Relaxed point defects in InCr6Te8 (P-3m1)

Each is one defect in a periodic cell, named by the atoms that it adds and removes. Nearby atoms may have rearranged, and its site needn't be the most stable one. Unless it was free, the lattice is the bulk crystal's, which may come from another functional.

One interstitial H atom (Cr18HIn3Te24, net moment 67.2 μB), relaxed in r2SCAN with the lattice free:
46
Lattice="4.1361 7.1638 0 0.0885 -14.3788 0.0654 -0.3246 28.8428 -19.4039" pbc="T T T"
Cr 1.727 25.228 -19.344
Cr 3.83 28.871 -19.344
H 2.308 17.769 -18.082
Te 1.681 20.449 -17.804
Te 3.81 24.136 -17.804
Te 1.868 27.575 -17.762
Te 0.017 23.868 -17.533
Cr 1.957 17.972 -16.378
Cr -0.171 21.567 -16.074
Cr 1.916 25.181 -16.074
Te -0.134 19.179 -14.599
Te -0.145 11.891 -14.499
Te 2.037 15.669 -14.499
Te 1.835 22.818 -14.444
Cr -0.105 7.219 -12.87
Cr 1.966 10.806 -12.87
In -0.107 14.388 -12.906
Cr 1.923 17.991 -12.943
Te -0.078 2.546 -11.282
Te 1.891 5.955 -11.282
Te 2.048 13.144 -11.308
Te -0.133 9.627 -11.248
Cr -0.105 7.238 -9.668
Cr 1.949 10.797 -9.668
Cr 1.895 18.007 -9.717
Te 4.02 12.005 -8.102
Te 2.013 15.669 -8.064
Te 3.979 19.075 -8.064
Te 1.858 8.477 -8.019
Cr 1.928 10.831 -6.462
Cr 3.991 14.404 -6.462
Cr 1.954 3.646 -6.44
In 4.057 7.208 -6.436
Te 1.846 5.991 -4.876
Te 4.005 9.731 -4.876
Te 2.077 -1.201 -4.822
Te 4.048 2.437 -4.762
Cr 1.974 -3.587 -3.191
Cr 4.091 0.081 -3.191
Cr 1.943 3.652 -3.23
Te 4.009 -2.316 -1.681
Te 1.986 -5.925 -1.56
Te 2.145 1.357 -1.478
Te 4.032 4.625 -1.478
Cr 1.806 -10.596 -0.031
In 0.009 -0.007 -0.049
